Relaxed structures: I-43m Li3NbO4(110) on R-3m KErS2(10-14)

2 cells of Li3NbO4(110) on 3 of KErS2(10-14), with [001] along [20-2-1]; the film is strained by +2.8% and +1.0% in the plane and −1.0% along its normal. The learned potential PET-MAD placed the film on the substrate, for up to three pairs of terminations. DFT then relaxed up to 6 Å on each side of the interface, with the rest of the substrate held and the rest of the film rigid, and the same atoms of each slab alone.

The interface (21 Er, 21 K, 72 Li, 24 Nb, 96 O and 42 S atoms), relaxed in r2SCAN+rVV10:
276
Lattice="0 8.597 0 -11.9386 0 0 0 0 50.4" pbc="T T F"
K -11.933 6.032 6.532
K -7.953 6.032 6.532
K -3.974 6.032 6.532
S -9.946 8.497 6.528
S -5.966 8.497 6.528
S -1.987 8.497 6.528
Er -7.959 1.643 6.921
Er -3.979 1.643 6.921
Er 0 1.643 6.921
S -9.947 3.563 6.886
S -5.967 3.563 6.886
S -1.988 3.563 6.886
S -7.958 1.759 9.57
S -3.979 1.759 9.57
S 0.001 1.759 9.57
Er -9.949 3.681 9.638
Er -5.97 3.681 9.638
Er -1.99 3.681 9.638
K -9.947 7.913 9.64
K -5.967 7.913 9.64
K -1.988 7.913 9.64
S -7.959 5.531 9.815
S -3.98 5.531 9.815
S 0 5.531 9.815
S -9.949 3.672 12.42
S -5.969 3.672 12.42
S -1.99 3.672 12.42
K -7.959 1.228 12.606
K -3.979 1.228 12.606
K 0 1.228 12.606
Er -7.959 5.527 12.606
Er -3.979 5.527 12.606
Er 0 5.527 12.606
S -9.949 7.382 12.792
S -5.969 7.382 12.792
S -1.99 7.382 12.792
S -7.959 5.514 15.333
S -3.979 5.514 15.333
S 0 5.514 15.333
K -9.949 3.071 15.519
K -5.969 3.071 15.519
K -1.99 3.071 15.519
Er -9.949 7.369 15.519
Er -5.969 7.369 15.519
Er -1.99 7.369 15.519
S -7.959 0.627 15.705
S -3.979 0.627 15.705
S 0 0.627 15.705
S -9.949 7.356 18.246
S -5.969 7.356 18.246
S -1.99 7.356 18.246
Er -7.959 0.614 18.432
Er -3.979 0.614 18.432
Er 0 0.614 18.432
K -7.959 4.913 18.432
K -3.979 4.913 18.432
K 0 4.913 18.432
S -9.949 2.469 18.618
S -5.969 2.469 18.618
S -1.99 2.469 18.618
S -7.961 0.63 21.164
S -3.978 0.608 21.18
S -0.006 0.608 21.181
K -9.964 6.784 21.349
K -5.96 6.784 21.347
K -1.992 6.777 21.282
Er -9.998 2.457 21.353
Er -5.926 2.457 21.352
Er -1.992 2.458 21.392
S -7.962 4.323 21.421
S -3.955 4.319 21.504
S -0.032 4.32 21.506
Er -7.964 4.317 23.987
S -10.007 2.584 24.082
S -5.92 2.583 24.085
S -1.996 2.465 24.234
Er -3.934 4.519 24.236
Er -0.06 4.516 24.24
K -11.789 0.027 24.344
K -4.135 0.025 24.337
K -7.968 0.169 24.254
S -1.996 6.337 24.263
S -9.875 6.12 24.448
S -6.057 6.124 24.444
O -3.557 4.402 26.474
O -0.462 4.401 26.477
O -9.473 0.169 26.562
O -6.494 0.17 26.564
Li -9.678 6.874 26.643
Li -6.284 6.876 26.639
Li -3.681 2.531 26.656
Li -0.353 2.527 26.656
Nb -2.01 4.544 27.53
Nb -7.984 0.191 27.621
O -2.014 2.594 27.828
Li -11.056 4.618 27.923
Li -4.908 4.617 27.919
O -7.984 6.834 27.872
Li -10.813 0.312 27.998
Li -5.155 0.314 27.999
O -10.96 2.341 28.002
O -7.984 2.277 28.045
O -5.009 2.345 28.003
O -2.014 6.527 27.994
O -10.993 6.654 27.991
O -4.974 6.651 27.99
Li -7.985 4.909 28.127
Li -2.015 0.672 28.199
O -3.481 0.127 29.255
O -0.549 0.128 29.256
Nb -9.645 2.551 29.303
Nb -6.324 2.552 29.304
O -9.461 4.446 29.257
O -6.509 4.447 29.258
O -3.371 4.669 29.284
O -0.657 4.67 29.284
Nb -3.685 6.835 29.303
Nb -0.344 6.836 29.304
O -9.365 0.394 29.362
O -6.603 0.395 29.362
Li -3.501 2.442 29.359
Li -0.529 2.438 29.36
Li -9.443 6.626 29.352
Li -6.526 6.625 29.351
O -7.985 2.314 30.687
O -2.015 6.582 30.662
O -11.086 6.702 30.748
O -4.882 6.701 30.748
Li -2.016 0.481 30.753
O -10.857 2.437 30.755
O -5.112 2.438 30.755
O -2.015 2.58 30.752
Li -7.984 4.754 30.754
O -7.985 6.869 30.772
Li -11.03 0.334 30.916
Li -4.939 0.335 30.915
Li -10.876 4.604 30.931
Li -5.093 4.604 30.93
Nb -7.985 0.157 30.978
Nb -2.015 4.463 30.971
O -9.412 0.311 32.184
O -6.557 0.308 32.183
Li -3.63 2.39 32.164
Li -0.397 2.394 32.163
O -3.442 4.61 32.184
O -0.587 4.607 32.183
Li -9.599 6.688 32.164
Li -6.366 6.692 32.163
O -3.444 0.312 32.324
O -0.586 0.308 32.323
Li -9.601 2.39 32.343
Li -6.363 2.395 32.342
O -9.413 4.61 32.324
O -6.555 4.606 32.323
Li -3.632 6.688 32.343
Li -0.394 6.693 32.342
Nb -2.015 0.145 33.531
Nb -7.984 4.444 33.531
Li -10.892 0.33 33.589
Li -5.073 0.323 33.591
Li -11.042 4.622 33.591
Li -4.923 4.628 33.589
O -7.985 2.569 33.736
O -2.015 6.867 33.736
Li -7.979 0.467 33.767
O -2.013 2.319 33.834
O -11.057 2.411 33.775
O -4.912 2.413 33.775
Li -2.01 4.766 33.767
O -7.983 6.618 33.834
O -10.882 6.711 33.775
O -5.087 6.71 33.775
O -9.45 0.154 35.181
O -6.517 0.158 35.18
O -3.364 0.406 35.18
O -0.676 0.415 35.179
Li -9.445 2.261 35.179
Li -6.528 2.264 35.18
Nb -3.677 2.576 35.179
Nb -0.354 2.579 35.18
O -3.48 4.452 35.181
O -0.548 4.456 35.18
O -9.333 4.705 35.18
O -6.645 4.713 35.179
Li -3.476 6.56 35.179
Li -0.559 6.562 35.18
Nb -9.646 6.875 35.179
Nb -6.324 6.878 35.18
O -2.012 2.319 36.522
O -7.981 6.617 36.522
Li -7.98 0.468 36.59
O -11.058 2.412 36.585
O -4.908 2.411 36.587
O -7.985 2.57 36.621
Li -2.01 4.766 36.59
O -10.877 6.71 36.587
O -5.089 6.711 36.585
O -2.015 6.868 36.621
Nb -2.015 0.146 36.828
Li -10.891 0.328 36.771
Li -5.071 0.323 36.768
Nb -7.985 4.445 36.828
Li -11.041 4.622 36.768
Li -4.922 4.626 36.771
O -3.442 0.311 38.037
O -0.587 0.308 38.036
Li -9.599 2.39 38.017
Li -6.366 2.394 38.016
O -9.412 4.61 38.037
O -6.557 4.607 38.036
Li -3.63 6.688 38.017
Li -0.397 6.692 38.016
O -9.413 0.312 38.177
O -6.555 0.308 38.175
Li -3.632 2.39 38.196
Li -0.394 2.395 38.195
O -3.444 4.61 38.177
O -0.586 4.606 38.175
Li -9.601 6.688 38.196
Li -6.363 6.693 38.195
Nb -7.984 0.152 39.391
Li -11.03 0.328 39.423
Li -4.937 0.328 39.421
Nb -2.015 4.451 39.391
Li -10.906 4.626 39.421
Li -5.061 4.627 39.423
Li -2.012 0.459 39.589
O -10.861 2.427 39.597
O -5.105 2.421 39.597
O -2.016 2.567 39.601
Li -7.981 4.758 39.589
O -11.074 6.719 39.597
O -4.892 6.725 39.597
O -7.985 6.866 39.601
O -7.982 2.317 39.676
O -2.013 6.615 39.676
O -9.351 0.406 41.017
O -6.619 0.4 41.017
Li -3.474 2.348 40.997
Li -0.555 2.358 40.997
Nb -9.648 2.558 41.03
Nb -6.317 2.555 41.031
O -3.382 4.704 41.017
O -0.649 4.699 41.017
Li -9.443 6.646 40.997
Li -6.525 6.657 40.997
Nb -3.678 6.857 41.03
Nb -0.348 6.854 41.031
O -3.49 0.153 41.085
O -0.532 0.151 41.086
O -6.502 4.45 41.086
O -9.459 4.452 41.085
Li -2.01 0.637 42.166
Li -7.98 4.935 42.166
O -7.984 2.284 42.338
O -2.015 6.583 42.338
Li -10.811 0.337 42.371
Li -5.158 0.331 42.375
O -10.944 2.361 42.352
O -5.022 2.352 42.352
Li -11.127 4.629 42.375
Li -4.842 4.636 42.371
O -10.992 6.651 42.352
O -4.975 6.66 42.352
O -2.014 2.532 42.582
O -7.983 6.831 42.582
Nb -7.985 0.262 42.821
Nb -2.016 4.56 42.821
Li -3.712 2.639 43.607
Li -0.318 2.641 43.609
Li -9.681 6.937 43.607
Li -6.287 6.939 43.609
O -9.498 0.161 43.83
O -6.474 0.161 43.835
O -3.529 4.46 43.83
O -0.505 4.46 43.835

The strained slab of I-43m Li3NbO4(110) alone (72 Li, 24 Nb and 96 O atoms), relaxed in r2SCAN+rVV10:
192
Lattice="0 8.597 0 -11.9386 0 0 0 0 30.72" pbc="T T F"
O -9.5 0.184 6.708
O -6.482 0.185 6.706
O -3.531 4.483 6.708
O -0.512 4.483 6.706
Li -3.724 2.655 6.902
Li -0.317 2.656 6.901
Li -9.694 6.954 6.902
Li -6.286 6.954 6.901
Nb -7.99 0.271 7.721
Nb -2.021 4.569 7.721
O -2.02 2.554 7.955
O -7.99 6.852 7.955
Li -5.147 0.347 8.157
Li -10.832 0.35 8.159
O -7.989 2.297 8.201
O -10.949 2.377 8.181
O -5.03 2.372 8.18
Li -11.117 4.646 8.157
Li -4.863 4.649 8.159
O -2.02 6.596 8.201
O -10.999 6.67 8.18
O -4.98 6.675 8.181
Li -2.019 0.649 8.353
Li -7.988 4.948 8.353
O -3.492 0.166 9.45
O -0.545 0.164 9.449
O -9.461 4.464 9.45
O -6.515 4.463 9.449
O -9.361 0.414 9.52
O -6.62 0.412 9.519
Li -3.489 2.38 9.536
Li -0.552 2.388 9.535
Nb -9.65 2.57 9.499
Nb -6.328 2.568 9.499
O -3.391 4.713 9.52
O -0.651 4.71 9.519
Li -9.458 6.678 9.536
Li -6.521 6.686 9.535
Nb -3.681 6.868 9.499
Nb -0.358 6.867 9.499
Li -2.018 0.483 10.941
O -7.989 2.332 10.86
O -10.862 2.444 10.937
O -5.116 2.442 10.937
O -2.021 2.59 10.933
Li -7.988 4.782 10.941
O -2.02 6.63 10.86
O -11.085 6.741 10.937
O -4.893 6.743 10.937
O -7.99 6.888 10.933
Nb -7.99 0.174 11.149
Li -11.041 0.341 11.104
Li -4.937 0.34 11.107
Nb -2.021 4.473 11.149
Li -10.907 4.639 11.107
Li -5.071 4.639 11.104
Li -3.636 2.408 12.345
Li -0.402 2.412 12.344
Li -9.605 6.707 12.345
Li -6.371 6.71 12.344
O -9.417 0.329 12.365
O -6.562 0.326 12.364
O -3.448 4.628 12.365
O -0.593 4.625 12.364
O -3.449 0.33 12.504
O -0.591 0.326 12.503
Li -9.607 2.408 12.523
Li -6.369 2.413 12.523
O -9.418 4.628 12.504
O -6.561 4.625 12.503
Li -3.638 6.707 12.523
Li -0.4 6.711 12.523
Nb -2.02 0.164 13.712
Nb -7.989 4.462 13.712
Li -10.897 0.348 13.77
Li -5.078 0.341 13.771
Li -11.047 4.64 13.771
Li -4.928 4.647 13.77
Li -7.984 0.485 13.948
O -7.99 2.587 13.917
Li -2.015 4.784 13.948
O -2.021 6.886 13.917
O -2.019 2.337 14.015
O -11.062 2.429 13.955
O -4.918 2.431 13.955
O -7.988 6.636 14.015
O -10.887 6.729 13.955
O -5.093 6.728 13.955
O -9.455 0.172 15.361
O -6.523 0.176 15.36
O -3.369 0.425 15.36
O -0.681 0.433 15.359
Li -9.45 2.28 15.359
Li -6.534 2.282 15.36
Nb -3.682 2.595 15.359
Nb -0.36 2.598 15.36
O -3.486 4.471 15.361
O -0.553 4.475 15.36
O -9.339 4.723 15.36
O -6.651 4.731 15.359
Li -3.481 6.578 15.359
Li -0.565 6.581 15.36
Nb -9.652 6.893 15.359
Nb -6.329 6.896 15.36
O -2.018 2.337 16.703
O -7.987 6.636 16.703
Li -7.985 0.486 16.771
O -11.063 2.431 16.765
O -4.914 2.429 16.768
O -7.99 2.588 16.802
Li -2.016 4.785 16.771
O -10.883 6.728 16.768
O -5.094 6.729 16.765
O -2.021 6.887 16.802
Li -5.077 0.342 16.949
Li -11.046 4.64 16.949
Nb -2.021 0.165 17.008
Li -10.897 0.346 16.952
Nb -7.99 4.463 17.008
Li -4.927 4.645 16.952
O -3.448 0.329 18.218
O -0.593 0.326 18.216
Li -9.605 2.408 18.198
Li -6.371 2.412 18.197
O -9.417 4.628 18.218
O -6.562 4.625 18.216
Li -3.636 6.707 18.198
Li -0.402 6.71 18.197
O -9.418 0.33 18.357
O -6.561 0.326 18.356
Li -3.638 2.408 18.376
Li -0.4 2.413 18.375
O -3.449 4.628 18.357
O -0.591 4.625 18.356
Li -9.607 6.707 18.376
Li -6.369 6.711 18.375
Nb -7.99 0.171 19.571
Li -11.036 0.346 19.603
Li -4.942 0.346 19.601
Nb -2.02 4.469 19.571
Li -10.912 4.645 19.601
Li -5.067 4.645 19.603
Li -2.017 0.477 19.769
O -10.867 2.445 19.778
O -5.11 2.439 19.777
O -2.021 2.586 19.781
Li -7.987 4.776 19.769
O -11.08 6.738 19.777
O -4.898 6.743 19.778
O -7.991 6.884 19.781
O -7.988 2.335 19.857
O -2.018 6.633 19.857
O -9.357 0.424 21.197
O -6.624 0.418 21.198
Li -3.479 2.366 21.178
Li -0.561 2.376 21.178
Nb -9.653 2.576 21.211
Nb -6.323 2.573 21.211
O -3.388 4.722 21.197
O -0.655 4.717 21.198
Li -9.449 6.665 21.178
Li -6.53 6.675 21.178
Nb -3.684 6.875 21.211
Nb -0.353 6.872 21.211
O -3.495 0.172 21.266
O -0.538 0.17 21.266
O -9.465 4.47 21.266
O -6.507 4.468 21.266
Li -2.016 0.655 22.347
Li -7.985 4.954 22.347
O -7.99 2.303 22.519
O -10.95 2.38 22.532
O -5.028 2.371 22.532
O -2.02 6.601 22.519
O -10.997 6.669 22.532
O -4.981 6.678 22.532
Li -5.163 0.349 22.556
Li -10.816 0.356 22.551
Li -11.132 4.647 22.556
Li -4.847 4.654 22.551
O -2.019 2.55 22.763
O -7.989 6.849 22.763
Nb -7.991 0.28 23.002
Nb -2.021 4.578 23.002
Li -3.717 2.657 23.787
Li -0.323 2.659 23.79
Li -9.687 6.955 23.787
Li -6.293 6.957 23.79
O -9.504 0.18 24.011
O -6.48 0.179 24.016
O -3.535 4.478 24.011
O -0.511 4.478 24.016

The interface (21 Er, 21 K, 72 Li, 24 Nb, 96 O and 42 S atoms), relaxed in r2SCAN+rVV10:
276
Lattice="0 8.597 0 -11.9386 0 0 0 0 50.4" pbc="T T F"
K -11.933 6.032 6.512
K -7.953 6.032 6.512
K -3.974 6.032 6.512
S -9.946 8.497 6.508
S -5.966 8.497 6.508
S -1.987 8.497 6.508
Er -7.959 1.643 6.901
Er -3.979 1.643 6.901
Er 0 1.643 6.901
S -9.947 3.563 6.866
S -5.967 3.563 6.866
S -1.988 3.563 6.866
S -7.958 1.759 9.55
S -3.979 1.759 9.55
S 0.001 1.759 9.55
Er -9.949 3.681 9.618
Er -5.97 3.681 9.618
Er -1.99 3.681 9.618
K -9.947 7.913 9.62
K -5.967 7.913 9.62
K -1.988 7.913 9.62
S -7.959 5.531 9.796
S -3.98 5.531 9.796
S 0 5.531 9.796
S -9.949 3.672 12.4
S -5.969 3.672 12.4
S -1.99 3.672 12.4
K -7.959 1.228 12.586
K -3.979 1.228 12.586
K 0 1.228 12.586
Er -7.959 5.527 12.586
Er -3.979 5.527 12.586
Er 0 5.527 12.586
S -9.949 7.382 12.772
S -5.969 7.382 12.772
S -1.99 7.382 12.772
S -7.959 5.514 15.313
S -3.979 5.514 15.313
S 0 5.514 15.313
K -9.949 3.071 15.499
K -5.969 3.071 15.499
K -1.99 3.071 15.499
Er -9.949 7.369 15.499
Er -5.969 7.369 15.499
Er -1.99 7.369 15.499
S -7.959 0.627 15.685
S -3.979 0.627 15.685
S 0 0.627 15.685
S -9.949 7.356 18.226
S -5.969 7.356 18.226
S -1.99 7.356 18.226
Er -7.959 0.614 18.412
Er -3.979 0.614 18.412
Er 0 0.614 18.412
K -7.959 4.913 18.412
K -3.979 4.913 18.412
K 0 4.913 18.412
S -9.949 2.469 18.598
S -5.969 2.469 18.598
S -1.99 2.469 18.598
S -11.929 0.63 21.143
S -7.976 0.609 21.162
S -3.983 0.616 21.155
Er -9.909 2.462 21.321
Er -2.022 2.458 21.318
K -9.932 6.783 21.333
K -5.955 6.784 21.299
K -2.037 6.783 21.339
Er -5.992 2.46 21.369
S -11.93 4.341 21.38
S -7.947 4.333 21.507
S -4.012 4.298 21.499
Er -0.001 4.414 23.943
S -1.943 2.564 24.022
S -6.06 2.444 24.134
S -9.921 2.599 24.126
K -0.01 0.063 24.231
Er -4.022 4.308 24.24
K -3.805 0.185 24.316
Er -7.894 4.56 24.259
S -5.864 6.359 24.302
S -2.011 6.095 24.441
K -8.155 8.565 24.362
S -10.014 6.111 24.458
Li -10.367 2.091 26.435
O -4.458 4.481 26.443
Li -4.542 6.398 26.413
O -10.455 0.24 26.482
O -7.438 4.325 26.467
O -1.424 0.074 26.557
Li -7.504 2.43 26.574
Li -1.605 6.771 26.626
Nb -5.923 4.302 27.603
Nb -11.87 8.591 27.615
Li -8.839 4.797 27.739
O -8.937 2.193 27.825
Li -3.039 4.392 27.808
O -3.033 6.525 27.821
Li -9.074 0.085 27.859
Li -2.748 0.429 27.902
O -11.752 2.268 27.943
O -5.977 2.45 27.865
O -5.804 6.503 27.934
O 0 6.722 27.902
O -2.79 2.377 27.995
O -8.756 6.7 27.979
Li -5.79 0.56 28.125
Li -11.775 4.834 28.068
O -4.308 0.08 29.215
O -10.263 4.389 29.188
O -4.498 4.554 29.243
O -7.236 0.106 29.267
O -10.438 0.29 29.293
O -1.222 0.386 29.33
Li -7.321 2.165 29.342
Li -4.293 2.35 29.298
Nb -10.121 2.494 29.271
Nb -1.476 2.526 29.252
O -1.282 4.417 29.261
O -7.186 4.655 29.275
Li -10.314 6.592 29.257
Nb -7.461 6.816 29.254
Nb -4.163 6.784 29.285
Li -1.32 6.439 29.353
O -11.695 2.261 30.631
O -5.744 6.523 30.626
Li -5.774 0.432 30.723
O -8.851 2.341 30.658
O -2.67 2.393 30.728
O -5.79 2.501 30.731
Li -11.739 4.707 30.716
O -2.891 6.609 30.656
O -8.639 6.664 30.723
O -11.758 6.8 30.746
Li -8.824 4.583 30.844
Nb -11.745 0.081 30.933
Li -8.691 0.237 30.889
Li -2.831 0.31 30.85
Nb -5.777 4.379 30.935
Li -2.69 4.518 30.9
O -10.319 0.244 32.141
O -1.236 0.247 32.142
Li -7.393 2.326 32.123
Li -4.159 2.33 32.121
O -7.205 4.546 32.142
O -4.35 4.543 32.141
Li -10.129 6.628 32.121
Li -1.424 6.625 32.123
O -7.206 0.248 32.282
O -4.349 0.244 32.281
Li -10.126 2.331 32.3
Li -1.426 2.326 32.301
O -10.318 4.543 32.281
O -1.237 4.546 32.282
Li -7.395 6.625 32.301
Li -4.157 6.63 32.3
Nb -5.777 0.082 33.489
Li -8.835 0.26 33.549
Li -2.716 0.266 33.547
Nb -11.747 4.38 33.489
Li -8.685 4.565 33.547
Li -2.866 4.558 33.549
Li -11.742 0.403 33.725
O -8.675 2.349 33.733
O -2.881 2.348 33.733
O -11.748 2.505 33.694
Li -5.772 4.702 33.725
O -8.85 6.646 33.733
O -2.706 6.648 33.733
O -5.778 6.804 33.694
O -5.776 2.256 33.792
O -11.745 6.554 33.792
O -10.28 0.094 35.138
O -1.274 0.09 35.139
O -7.127 0.343 35.138
O -4.439 0.351 35.137
Li -10.291 2.2 35.138
Li -1.269 2.198 35.137
Nb -7.44 2.513 35.137
Nb -4.117 2.516 35.138
O -7.243 4.389 35.139
O -4.311 4.393 35.138
O -10.408 4.65 35.137
O -1.157 4.641 35.138
Li -7.239 6.496 35.137
Li -4.322 6.499 35.138
Nb -10.087 6.814 35.138
Nb -1.47 6.811 35.137
Li -11.742 0.404 36.548
O -8.671 2.347 36.545
O -5.775 2.255 36.48
O -2.882 2.349 36.543
Li -5.773 4.703 36.548
O -11.744 6.554 36.48
O -8.851 6.647 36.543
O -2.702 6.646 36.545
O -11.748 2.506 36.579
O -5.778 6.805 36.579
Li -8.834 0.26 36.726
Li -2.715 0.264 36.729
Li -8.685 4.563 36.729
Li -2.865 4.558 36.726
Nb -5.778 0.083 36.786
Nb -11.748 4.381 36.786
O -7.205 0.247 37.995
O -4.35 0.244 37.994
Li -10.129 2.33 37.974
Li -1.424 2.326 37.975
O -10.319 4.543 37.994
O -1.236 4.546 37.995
Li -7.393 6.625 37.975
Li -4.159 6.628 37.974
O -10.318 0.244 38.133
O -1.237 0.248 38.135
O -7.206 4.546 38.135
O -4.349 4.543 38.133
Li -7.395 2.326 38.154
Li -4.157 2.331 38.153
Li -10.126 6.63 38.153
Li -1.426 6.625 38.154
Nb -11.745 0.079 39.346
Nb -5.776 4.378 39.346
Li -8.669 0.227 39.359
Li -2.822 0.315 39.428
Li -2.7 4.525 39.359
Li -8.792 4.613 39.428
Li -5.753 0.406 39.542
O -2.673 2.39 39.536
O -5.785 2.499 39.535
Li -11.723 4.704 39.542
O -8.642 6.688 39.536
O -11.754 6.798 39.535
O -11.688 2.251 39.639
O -8.834 2.318 39.609
O -5.719 6.549 39.639
O -2.865 6.616 39.609
Li -7.27 2.136 40.894
Li -1.301 6.435 40.894
O -7.222 0.12 40.968
O -10.468 0.277 41.005
O -1.234 0.402 40.959
Li -4.362 2.381 41.03
Nb -10.119 2.463 40.965
Nb -1.495 2.54 41.008
O -1.252 4.418 40.968
O -4.499 4.575 41.005
O -7.203 4.7 40.959
Li -10.331 6.679 41.03
Nb -7.464 6.838 41.008
Nb -4.15 6.762 40.965
O -4.277 0.06 41.077
O -10.246 4.359 41.077
Li -5.783 0.561 42.112
Li -11.752 4.86 42.112
O -11.784 2.262 42.344
O -2.802 2.425 42.283
O -5.814 6.56 42.344
O -8.771 6.723 42.283
Li -2.786 0.484 42.385
O -5.985 2.426 42.417
Li -8.755 4.782 42.385
O -0.016 6.725 42.417
Li -9.146 0.055 42.502
O -8.999 2.152 42.457
Li -3.177 4.354 42.502
O -3.03 6.451 42.457
Nb -11.934 0.025 42.727
Nb -5.965 4.323 42.727
Li -7.564 2.462 43.525
Li -1.595 6.76 43.525
Li -10.449 2.096 43.705
O -7.49 4.297 43.731
Li -4.48 6.394 43.705
O -1.521 8.595 43.731
O -10.532 0.294 43.862
O -4.562 4.593 43.862

The strained slab of I-43m Li3NbO4(110) alone (72 Li, 24 Nb and 96 O atoms), relaxed in r2SCAN+rVV10:
192
Lattice="0 8.597 0 -11.9386 0 0 0 0 30.72" pbc="T T F"
O -10.518 0.306 6.641
O -4.549 4.605 6.641
O -1.497 0.035 6.764
Li -10.449 2.115 6.765
O -7.466 4.333 6.764
Li -4.48 6.414 6.765
Li -7.559 2.495 6.957
Li -1.59 6.794 6.956
Nb -11.917 0.038 7.777
Nb -5.948 4.338 7.777
Li -9.116 0.083 7.992
O -9.003 2.193 8.034
Li -3.147 4.381 7.993
O -3.034 6.492 8.034
Li -2.804 0.488 8.087
O -11.783 2.279 8.148
O -5.982 2.443 8.079
Li -8.773 4.787 8.086
O -5.814 6.577 8.148
O -0.013 6.741 8.078
O -2.805 2.427 8.208
O -8.774 6.726 8.208
Li -5.795 0.565 8.361
Li -11.764 4.862 8.361
O -4.293 0.083 9.429
O -10.262 4.382 9.429
O -7.231 0.133 9.516
O -10.467 0.295 9.491
O -1.235 0.416 9.54
Li -4.352 2.392 9.471
Nb -10.134 2.487 9.526
Nb -1.499 2.547 9.479
O -1.262 4.431 9.516
O -4.498 4.594 9.491
O -7.204 4.715 9.54
Li -10.32 6.691 9.472
Nb -7.468 6.846 9.479
Nb -4.164 6.785 9.526
Li -7.285 2.155 9.588
Li -1.316 6.453 9.588
Li -5.766 0.428 10.95
O -11.699 2.271 10.855
O -8.846 2.337 10.881
Li -11.735 4.727 10.95
O -5.73 6.57 10.855
O -2.877 6.636 10.881
O -2.677 2.411 10.955
O -5.794 2.518 10.955
O -8.647 6.709 10.955
O -11.764 6.817 10.955
Li -8.675 0.238 11.125
Li -2.841 0.33 11.058
Li -2.706 4.536 11.124
Li -8.81 4.628 11.058
Nb -11.753 0.097 11.15
Nb -5.784 4.395 11.15
Li -7.399 2.345 12.345
Li -4.165 2.349 12.344
Li -10.134 6.647 12.344
Li -1.429 6.644 12.345
O -10.325 0.264 12.363
O -1.242 0.267 12.364
O -7.211 4.565 12.364
O -4.356 4.562 12.363
O -7.212 0.267 12.504
O -4.354 0.263 12.503
Li -10.132 2.35 12.522
Li -1.431 2.345 12.523
O -10.324 4.562 12.503
O -1.243 4.565 12.504
Li -7.401 6.644 12.523
Li -4.162 6.649 12.522
Nb -5.783 0.101 13.711
Nb -11.752 4.399 13.711
Li -8.841 0.279 13.771
Li -2.722 0.285 13.769
Li -8.691 4.584 13.769
Li -2.872 4.577 13.771
Li -11.747 0.422 13.947
O -11.753 2.524 13.916
Li -5.778 4.721 13.947
O -5.784 6.823 13.916
O -5.782 2.275 14.014
O -8.681 2.368 13.955
O -2.887 2.367 13.955
O -11.751 6.573 14.014
O -8.856 6.665 13.955
O -2.712 6.667 13.955
O -10.286 0.113 15.36
O -1.28 0.109 15.36
O -7.132 0.362 15.36
O -4.444 0.37 15.359
Li -10.297 2.219 15.36
Li -1.275 2.217 15.359
Nb -7.446 2.532 15.359
Nb -4.123 2.535 15.36
O -7.249 4.408 15.36
O -4.316 4.412 15.36
O -10.414 4.669 15.359
O -1.163 4.66 15.36
Li -7.244 6.515 15.359
Li -4.327 6.518 15.36
Nb -10.092 6.833 15.36
Nb -1.476 6.83 15.359
O -5.781 2.274 16.702
O -11.75 6.573 16.702
Li -11.748 0.423 16.77
O -8.677 2.366 16.767
O -2.888 2.368 16.765
O -11.753 2.525 16.801
Li -5.779 4.722 16.77
O -8.857 6.666 16.765
O -2.708 6.665 16.767
O -5.784 6.824 16.801
Li -8.84 0.279 16.948
Li -2.871 4.577 16.948
Nb -5.784 0.102 17.008
Li -2.721 0.283 16.951
Nb -11.753 4.4 17.008
Li -8.69 4.582 16.951
O -7.211 0.267 18.217
O -4.356 0.264 18.216
Li -10.134 2.349 18.196
Li -1.429 2.345 18.197
O -10.325 4.562 18.216
O -1.242 4.565 18.217
Li -7.399 6.644 18.197
Li -4.165 6.647 18.196
O -10.324 0.263 18.355
O -1.243 0.267 18.357
Li -7.401 2.345 18.375
Li -4.162 2.35 18.375
O -7.212 4.565 18.357
O -4.354 4.562 18.355
Li -10.132 6.649 18.375
Li -1.431 6.644 18.375
Nb -11.751 0.098 19.568
Li -8.675 0.246 19.581
Nb -5.781 4.397 19.568
Li -2.706 4.544 19.581
Li -2.828 0.334 19.65
Li -8.797 4.632 19.65
Li -5.759 0.424 19.764
O -8.84 2.337 19.831
O -2.678 2.409 19.758
O -5.791 2.518 19.757
Li -11.729 4.723 19.764
O -2.871 6.635 19.831
O -8.648 6.707 19.758
O -11.76 6.817 19.757
O -11.694 2.27 19.861
O -5.725 6.568 19.861
Li -7.276 2.155 21.116
Li -1.306 6.454 21.116
O -7.227 0.139 21.19
O -10.474 0.296 21.227
O -1.239 0.42 21.181
Nb -10.125 2.482 21.187
Nb -1.5 2.559 21.23
O -1.258 4.437 21.19
O -4.505 4.594 21.227
O -7.209 4.719 21.181
Nb -4.156 6.781 21.187
Nb -7.47 6.857 21.23
O -4.283 0.079 21.299
Li -4.367 2.4 21.252
O -10.252 4.378 21.299
Li -10.336 6.698 21.252
Li -5.789 0.58 22.334
Li -11.758 4.879 22.334
O -2.807 2.444 22.505
O -8.777 6.742 22.505
Li -2.792 0.503 22.607
O -11.789 2.281 22.566
O -5.991 2.446 22.639
Li -8.761 4.801 22.607
O -5.82 6.579 22.566
O -0.021 6.744 22.639
Li -9.152 0.074 22.724
O -9.005 2.171 22.679
Li -3.182 4.373 22.724
O -3.035 6.47 22.679
Nb -0.001 0.044 22.949
Nb -5.971 4.342 22.949
Li -7.57 2.481 23.747
Li -1.601 6.779 23.747
Li -10.455 2.115 23.927
Li -4.486 6.413 23.927
O -1.526 0.017 23.953
O -7.496 4.316 23.953
O -10.537 0.313 24.084
O -4.568 4.612 24.084
